Relaxed structures from a DFT study of interstitial Ti at the 90° Shockley partial in Si (Fd-3m)

They can include metastable forms and reference structures, such as a clean host or a free molecule. Learned potentials proposed many of the starting structures, and made any amorphous part.

The defect in the dipole's cell (Si576Ti, charge +1, net moment 3 μB), relaxed in r2SCAN:
577
Lattice="18.8602 -18.9094 0.0129 21.0645 18.9094 -0.0214 0 0 15.3992" pbc="T T T"
Si 19.642 -16.15 0.018
Si 21.83 -15.348 0.019
Si 15.074 -12.994 0.012
Si 21.739 -12.991 0.013
Si 17.296 -12.201 0.015
Si 23.923 -12.163 0.012
Si 10.552 -9.855 0.014
Si 17.263 -9.837 0.012
Si 23.899 -9.822 0.008
Si 19.488 -9.054 0.011
Si 19.517 -6.695 0.011
Si 26.127 -6.704 0.001
Si 8.26 -5.882 0.009
Si 15.072 -5.896 0.005
Si 21.745 -5.908 0.008
Si 28.342 -5.946 0.022
Si 21.842 -3.551 0.008
Si 28.392 -3.604 0.031
Si 15.168 -3.53 0.004
Si 3.681 -2.757 0.02
Si 17.443 -2.757 0.005
Si 24.08 -2.777 0.001
Si 17.738 -0.407 0.013
Si 1.084 0.397 0.031
Si 19.977 0.399 -0.005
Si 20.256 2.749 0.006
Si 34.029 2.705 0.012
Si 7.34 2.79 0.001
Si 13.743 2.894 0.017
Si 22.505 3.548 0.005
Si 29.339 3.526 0.046
Si 15.952 3.604 0.007
Si 36.236 3.552 0.001
Si 16.015 5.939 0.01
Si 22.612 5.906 0.004
Si 29.36 5.901 0.018
Si 18.224 6.71 0.003
Si 24.856 6.682 0.006
Si 31.628 6.653 -0.003
Si 24.89 9.049 0.003
Si 11.643 9.061 -0.009
Si 18.248 9.056 0.006
Si 13.849 9.822 0.026
Si 20.455 9.85 -0.001
Si 27.126 9.831 0.012
Si 20.422 12.205 -0.003
Si 27.103 12.207 0
Si 16.023 12.936 -0.008
Si 22.631 12.995 -0.005
Si 22.538 15.354 -0.006
Si 18.108 16.131 -0.007
Si 3.349 -0.398 0.081
Si 7.63 0.427 0.072
Si 13.829 12.155 0.058
Si 30.609 -2.899 0.16
Si 13.349 0.612 0.263
Si 31.173 -0.687 0.705
Si 11.135 0.616 1.255
Si 33.366 -0.6 1.688
Si 11.72 -3.424 1.806
Si 10.578 2.866 1.76
Si 16.327 -16.146 1.942
Si 18.528 -15.344 1.944
Si 18.424 -12.988 1.938
Si 25.024 -12.96 1.923
Si 13.907 -12.248 1.937
Si 20.631 -12.199 1.937
Si 13.897 -9.857 1.929
Si 20.597 -9.844 1.933
Si 27.187 -9.822 1.908
Si 16.137 -9.06 1.939
Si 29.405 -9.099 1.928
Si 9.433 -9.039 1.943
Si 22.805 -9.046 1.935
Si 29.402 -6.78 1.937
Si 16.168 -6.684 1.941
Si 22.832 -6.697 1.933
Si 9.436 -6.634 1.929
Si 18.415 -5.908 1.938
Si 25.048 -5.921 1.926
Si 11.688 -5.823 1.869
Si 25.134 -3.571 1.93
Si 4.834 -3.533 1.949
Si 18.517 -3.544 1.941
Si 33.753 -2.898 1.936
Si 20.769 -2.754 1.932
Si 27.353 -2.813 1.949
Si 14.058 -2.701 1.908
Si 27.613 -0.465 1.896
Si 21.039 -0.402 1.915
Si 23.308 0.398 1.88
Si 37.717 0.404 1.92
Si 23.607 2.747 1.923
Si 4.076 2.76 1.934
Si 16.965 2.755 1.937
Si 32.764 3.399 1.923
Si 19.191 3.547 1.934
Si 25.894 3.502 1.94
Si 6.227 3.607 1.905
Si 12.711 3.729 1.922
Si 32.733 5.811 1.922
Si 19.295 5.902 1.929
Si 25.979 5.877 1.924
Si 12.734 6.036 1.931
Si 14.949 6.737 1.935
Si 21.518 6.7 1.929
Si 8.342 6.765 1.862
Si 28.266 9.039 1.938
Si 14.954 9.064 1.946
Si 21.554 9.059 1.927
Si 17.153 9.845 1.931
Si 23.778 9.848 1.926
Si 17.119 12.188 1.931
Si 23.755 12.213 1.924
Si 19.31 12.987 1.924
Si 25.979 13.01 1.926
Si 19.214 15.337 1.918
Si 21.399 16.143 1.917
Si 21.086 18.502 1.929
Si 31.598 -6.024 2.026
Si 7.058 -2.706 1.956
Si 14.529 -0.373 2.01
Si 4.48 0.414 2.001
Si 16.747 0.401 1.961
Si 30.44 2.636 2.015
Si 28.239 6.639 1.972
Si 31.583 -3.701 2.102
Si 6.793 -0.339 2.107
Si 29.862 0.278 2.386
Si 11.234 -0.342 3.463
Si 34.268 0.345 3.701
Si 9.468 3.682 3.695
Si 26.089 -9.074 3.84
Si 12.778 -9.03 3.846
Si 12.793 -6.631 3.824
Si 24.076 -2.763 3.85
Si 10.66 -2.648 3.754
Si 24.306 -0.41 3.823
Si 36.577 -0.417 3.79
Si 1.105 0.405 3.849
Si 26.528 0.373 3.781
Si 33.996 2.708 3.833
Si 13.684 2.782 3.828
Si 22.514 3.544 3.85
Si 36.219 3.536 3.837
Si 22.624 5.908 3.848
Si 9.449 6.006 3.764
Si 24.869 6.69 3.848
Si 24.908 9.065 3.846
Si 20.414 12.194 3.849
Si 27.146 12.256 3.846
Si 22.62 12.986 3.847
Si 22.52 15.342 3.842
Si 18.112 16.145 3.841
Si 19.648 -16.146 3.87
Si 21.834 -15.343 3.87
Si 15.069 -13.008 3.859
Si 21.735 -12.993 3.862
Si 17.292 -12.212 3.862
Si 23.927 -12.196 3.858
Si 10.549 -9.869 3.862
Si 23.89 -9.853 3.856
Si 17.264 -9.847 3.859
Si 19.489 -9.061 3.858
Si 19.521 -6.701 3.857
Si 26.092 -6.747 3.852
Si 28.306 -6.044 3.856
Si 15.055 -5.87 3.864
Si 21.746 -5.907 3.856
Si 8.323 -5.802 3.864
Si 28.325 -3.736 3.869
Si 21.849 -3.552 3.853
Si 34.822 -3.614 3.886
Si 15.127 -3.493 3.87
Si 8.311 -3.387 3.854
Si 3.656 -2.766 3.864
Si 17.421 -2.744 3.867
Si 3.336 -0.405 3.872
Si 17.721 -0.395 3.922
Si 13.431 0.425 3.902
Si 19.992 0.397 3.875
Si 20.266 2.748 3.857
Si 26.991 2.697 3.877
Si 7.294 2.892 3.857
Si 15.901 3.552 3.857
Si 29.365 5.808 3.905
Si 15.992 5.904 3.859
Si 31.612 6.635 3.853
Si 18.206 6.688 3.853
Si 11.642 6.771 3.853
Si 18.237 9.037 3.851
Si 11.638 9.09 3.86
Si 13.857 9.809 3.88
Si 20.444 9.838 3.852
Si 27.148 9.864 3.855
Si 13.845 12.13 3.915
Si 16.021 12.953 3.864
Si 30.46 -2.878 4.027
Si 29.331 3.399 3.958
Si 7.703 0.602 4.124
Si 29.887 -0.641 4.598
Si 9.907 0.606 5.124
Si 27.673 -0.62 5.551
Si 10.445 2.85 5.628
Si 11.711 -3.434 5.739
Si 33.422 -0.435 5.723
Si 37.701 0.397 5.711
Si 8.356 6.746 5.715
Si 21.105 18.509 5.746
Si 16.304 -16.154 5.789
Si 18.511 -15.356 5.793
Si 18.415 -12.997 5.79
Si 25.023 -12.946 5.797
Si 13.943 -12.204 5.783
Si 20.623 -12.209 5.789
Si 20.587 -9.853 5.787
Si 13.917 -9.829 5.77
Si 27.194 -9.831 5.761
Si 22.795 -9.063 5.78
Si 29.399 -9.068 5.795
Si 9.43 -9.047 5.787
Si 16.152 -9.047 5.781
Si 16.181 -6.68 5.778
Si 22.815 -6.717 5.783
Si 29.396 -6.746 5.804
Si 9.435 -6.645 5.785
Si 31.601 -6.007 5.843
Si 18.426 -5.906 5.781
Si 25.025 -5.949 5.777
Si 11.682 -5.831 5.763
Si 25.082 -3.615 5.782
Si 4.819 -3.55 5.78
Si 18.533 -3.548 5.779
Si 27.29 -2.905 5.775
Si 20.783 -2.752 5.78
Si 33.705 -2.798 5.787
Si 7.028 -2.708 5.771
Si 14.019 -2.696 5.818
Si 21.066 -0.403 5.788
Si 4.318 0.408 5.824
Si 16.59 0.406 5.847
Si 23.306 0.403 5.768
Si 16.952 2.748 5.785
Si 4.079 2.772 5.784
Si 23.599 2.752 5.777
Si 19.185 3.54 5.778
Si 25.873 3.528 5.779
Si 32.861 3.512 5.786
Si 6.236 3.629 5.801
Si 12.657 3.583 5.755
Si 12.702 5.928 5.763
Si 19.293 5.898 5.777
Si 25.973 5.894 5.776
Si 32.787 5.884 5.775
Si 14.915 6.691 5.785
Si 21.519 6.69 5.774
Si 28.231 6.658 5.799
Si 14.938 9.029 5.8
Si 28.261 9.047 5.78
Si 21.554 9.05 5.774
Si 17.144 9.814 5.777
Si 23.778 9.837 5.772
Si 17.123 12.156 5.775
Si 23.75 12.202 5.769
Si 19.307 12.987 5.772
Si 25.971 12.996 5.769
Si 19.218 15.344 5.768
Si 21.405 16.147 5.768
Si 31.58 -3.684 5.898
Si 6.527 -0.374 5.884
Si 14.267 -0.335 5.947
Si 30.639 2.678 5.881
Si 31.246 0.377 6.184
Si 9.814 -0.374 7.309
Si 10.409 -2.681 7.596
Si 24.442 -0.411 7.643
Si 26.755 0.338 7.554
Si 34.518 0.37 7.614
Si 9.464 3.674 7.588
Si 9.441 5.997 7.642
Si 19.641 -16.15 7.72
Si 21.829 -15.348 7.72
Si 15.073 -12.995 7.714
Si 21.738 -12.991 7.714
Si 17.295 -12.201 7.716
Si 23.923 -12.163 7.713
Si 10.55 -9.862 7.715
Si 17.263 -9.836 7.712
Si 23.898 -9.821 7.709
Si 12.787 -9.051 7.697
Si 19.489 -9.053 7.711
Si 26.106 -9.041 7.686
Si 12.816 -6.665 7.674
Si 19.519 -6.692 7.712
Si 26.126 -6.702 7.702
Si 8.26 -5.883 7.708
Si 15.072 -5.896 7.705
Si 21.747 -5.903 7.709
Si 28.339 -5.936 7.724
Si 28.384 -3.591 7.734
Si 34.811 -3.637 7.686
Si 8.185 -3.51 7.698
Si 15.17 -3.53 7.704
Si 21.85 -3.545 7.71
Si 3.68 -2.756 7.72
Si 17.444 -2.756 7.705
Si 24.084 -2.754 7.703
Si 17.743 -0.407 7.713
Si 36.727 -0.412 7.667
Si 1.081 0.397 7.734
Si 19.984 0.397 7.695
Si 20.259 2.747 7.704
Si 27.021 2.697 7.666
Si 34.018 2.706 7.714
Si 7.34 2.79 7.701
Si 13.743 2.893 7.716
Si 29.328 3.438 7.732
Si 22.508 3.544 7.702
Si 15.952 3.603 7.707
Si 36.227 3.55 7.705
Si 29.362 5.834 7.714
Si 16.015 5.938 7.709
Si 22.616 5.903 7.702
Si 31.61 6.647 7.696
Si 11.645 6.739 7.683
Si 18.224 6.71 7.703
Si 24.859 6.68 7.702
Si 24.892 9.047 7.7
Si 11.642 9.062 7.692
Si 18.248 9.056 7.705
Si 13.849 9.819 7.723
Si 27.127 9.829 7.706
Si 20.455 9.85 7.699
Si 20.422 12.205 7.697
Si 27.104 12.205 7.697
Si 16.021 12.938 7.69
Si 22.63 12.996 7.695
Si 22.537 15.354 7.694
Si 18.106 16.133 7.69
Si 3.347 -0.398 7.783
Si 7.63 0.427 7.772
Si 13.829 12.151 7.754
Si 30.597 -2.86 7.854
Si 13.349 0.611 7.963
Si 31.144 -0.618 8.352
Si 11.136 0.615 8.954
Si 33.338 -0.611 9.371
Si 11.72 -3.424 9.505
Si 10.578 2.866 9.459
Si 16.324 -16.147 9.642
Si 18.525 -15.345 9.645
Si 18.423 -12.989 9.638
Si 25.024 -12.96 9.623
Si 13.899 -12.253 9.636
Si 20.631 -12.198 9.637
Si 13.894 -9.861 9.629
Si 20.598 -9.842 9.633
Si 27.186 -9.821 9.607
Si 16.134 -9.062 9.639
Si 29.403 -9.096 9.628
Si 9.431 -9.039 9.64
Si 22.806 -9.043 9.635
Si 29.399 -6.775 9.636
Si 16.168 -6.685 9.641
Si 22.834 -6.693 9.633
Si 9.436 -6.635 9.629
Si 18.415 -5.907 9.638
Si 25.05 -5.911 9.626
Si 11.688 -5.823 9.568
Si 25.14 -3.559 9.628
Si 4.834 -3.534 9.648
Si 18.519 -3.544 9.641
Si 33.752 -2.901 9.629
Si 20.771 -2.752 9.632
Si 14.058 -2.701 9.608
Si 21.049 -0.4 9.617
Si 27.604 -0.428 9.589
Si 23.321 0.392 9.57
Si 37.704 0.402 9.621
Si 23.616 2.742 9.617
Si 4.076 2.76 9.634
Si 16.966 2.755 9.636
Si 32.734 3.389 9.627
Si 19.191 3.546 9.631
Si 25.905 3.499 9.608
Si 6.227 3.607 9.605
Si 12.711 3.729 9.621
Si 32.723 5.804 9.617
Si 19.296 5.901 9.628
Si 25.985 5.875 9.617
Si 12.734 6.036 9.63
Si 28.244 6.641 9.646
Si 14.949 6.736 9.634
Si 21.519 6.699 9.625
Si 8.342 6.766 9.562
Si 28.265 9.038 9.631
Si 14.954 9.063 9.644
Si 21.555 9.058 9.625
Si 17.152 9.846 9.63
Si 23.779 9.847 9.623
Si 17.118 12.189 9.628
Si 23.756 12.212 9.623
Si 19.309 12.988 9.623
Si 25.979 13.009 9.623
Si 19.212 15.338 9.616
Si 21.397 16.143 9.617
Si 21.078 18.501 9.63
Si 31.595 -6.025 9.717
Si 27.355 -2.785 9.659
Si 7.058 -2.706 9.656
Si 14.531 -0.373 9.709
Si 4.479 0.414 9.701
Si 16.749 0.401 9.66
Si 30.384 2.656 9.714
Si 31.583 -3.704 9.777
Si 6.792 -0.34 9.807
Si 29.802 0.352 9.974
Si 11.235 -0.342 11.162
Si 34.242 0.333 11.391
Si 9.468 3.681 11.395
Si 26.09 -9.07 11.54
Si 12.777 -9.03 11.545
Si 12.793 -6.63 11.524
Si 24.08 -2.758 11.55
Si 10.66 -2.648 11.453
Si 24.309 -0.405 11.527
Si 36.561 -0.42 11.493
Si 1.103 0.404 11.548
Si 26.528 0.383 11.493
Si 33.984 2.699 11.526
Si 13.685 2.782 11.527
Si 22.516 3.544 11.54
Si 36.21 3.531 11.536
Si 22.624 5.907 11.546
Si 9.45 6.006 11.464
Si 31.608 6.637 11.549
Si 24.87 6.688 11.54
Si 24.908 9.064 11.544
Si 27.147 9.865 11.548
Si 20.414 12.194 11.548
Si 27.146 12.256 11.544
Si 22.62 12.985 11.546
Si 22.519 15.341 11.541
Si 18.11 16.144 11.54
Si 19.649 -16.146 11.568
Si 21.834 -15.342 11.57
Si 15.064 -13.013 11.556
Si 21.735 -12.992 11.562
Si 17.289 -12.214 11.561
Si 23.927 -12.194 11.557
Si 10.549 -9.868 11.56
Si 23.891 -9.851 11.555
Si 17.263 -9.849 11.558
Si 19.489 -9.061 11.558
Si 19.522 -6.701 11.557
Si 26.094 -6.742 11.55
Si 28.307 -6.034 11.558
Si 15.055 -5.87 11.563
Si 21.747 -5.905 11.556
Si 8.323 -5.802 11.562
Si 28.33 -3.723 11.568
Si 21.852 -3.55 11.553
Si 34.821 -3.615 11.579
Si 15.127 -3.493 11.569
Si 8.311 -3.387 11.553
Si 3.655 -2.767 11.564
Si 17.421 -2.743 11.566
Si 3.335 -0.407 11.57
Si 17.721 -0.394 11.622
Si 13.432 0.425 11.6
Si 19.992 0.397 11.571
Si 20.267 2.749 11.553
Si 26.98 2.71 11.564
Si 7.295 2.891 11.556
Si 29.303 3.448 11.646
Si 15.901 3.553 11.556
Si 29.353 5.84 11.597
Si 15.992 5.905 11.559
Si 18.207 6.688 11.552
Si 11.642 6.77 11.551
Si 18.237 9.038 11.55
Si 11.638 9.089 11.558
Si 13.857 9.81 11.577
Si 20.444 9.838 11.551
Si 13.844 12.131 11.607
Si 16.02 12.952 11.563
Si 30.476 -2.889 11.707
Si 7.704 0.602 11.823
Si 29.95 -0.624 12.152
Si 9.908 0.606 12.823
Si 27.758 -0.583 13.228
Si 10.445 2.85 13.327
Si 11.71 -3.433 13.438
Si 33.436 -0.446 13.446
Si 37.698 0.395 13.407
Si 8.357 6.745 13.414
Si 21.104 18.508 13.444
Si 16.305 -16.155 13.484
Si 18.512 -15.355 13.491
Si 18.415 -12.997 13.488
Si 25.023 -12.946 13.495
Si 13.937 -12.214 13.481
Si 20.625 -12.206 13.488
Si 20.59 -9.85 13.485
Si 13.912 -9.835 13.468
Si 27.194 -9.832 13.459
Si 16.149 -9.052 13.48
Si 22.799 -9.057 13.48
Si 29.4 -9.07 13.493
Si 9.431 -9.044 13.485
Si 16.179 -6.683 13.477
Si 22.822 -6.709 13.482
Si 29.398 -6.748 13.5
Si 9.434 -6.643 13.484
Si 31.604 -6.012 13.54
Si 18.424 -5.908 13.48
Si 25.036 -5.937 13.476
Si 11.682 -5.83 13.462
Si 4.819 -3.551 13.48
Si 25.106 -3.597 13.477
Si 18.53 -3.55 13.478
Si 27.318 -2.87 13.484
Si 20.78 -2.754 13.477
Si 33.71 -2.809 13.489
Si 7.028 -2.709 13.47
Si 14.018 -2.695 13.517
Si 21.057 -0.404 13.489
Si 4.319 0.407 13.522
Si 16.588 0.407 13.545
Si 23.294 0.409 13.458
Si 16.953 2.749 13.484
Si 30.605 2.69 13.535
Si 4.08 2.771 13.482
Si 23.59 2.758 13.476
Si 19.187 3.54 13.476
Si 25.86 3.534 13.461
Si 32.855 3.486 13.489
Si 6.236 3.629 13.5
Si 12.658 3.583 13.454
Si 12.703 5.928 13.462
Si 19.293 5.899 13.476
Si 25.964 5.9 13.478
Si 32.777 5.868 13.469
Si 14.915 6.693 13.484
Si 21.52 6.691 13.472
Si 28.217 6.677 13.488
Si 14.937 9.032 13.499
Si 21.554 9.05 13.473
Si 28.256 9.062 13.482
Si 17.144 9.815 13.477
Si 23.779 9.836 13.471
Si 17.122 12.156 13.474
Si 23.75 12.2 13.468
Si 19.306 12.986 13.472
Si 25.971 12.995 13.469
Si 19.217 15.343 13.467
Si 21.405 16.146 13.467
Si 31.584 -3.69 13.587
Si 6.527 -0.374 13.583
Si 14.266 -0.334 13.647
Si 31.231 0.351 13.823
Si 9.814 -0.373 15.009
Si 10.409 -2.681 15.296
Si 24.391 -0.432 15.343
Si 26.687 0.341 15.265
Si 34.531 0.374 15.324
Si 9.465 3.674 15.287
Si 9.441 5.997 15.341
Si 12.789 -9.049 15.396
Si 26.106 -9.043 15.385
Si 12.816 -6.664 15.373
Si 34.813 -3.639 15.392
Si 8.185 -3.509 15.398
Si 36.736 -0.414 15.369
Ti 29.205 1.009 15.372
Si 26.97 2.73 15.377
Si 11.646 6.738 15.382
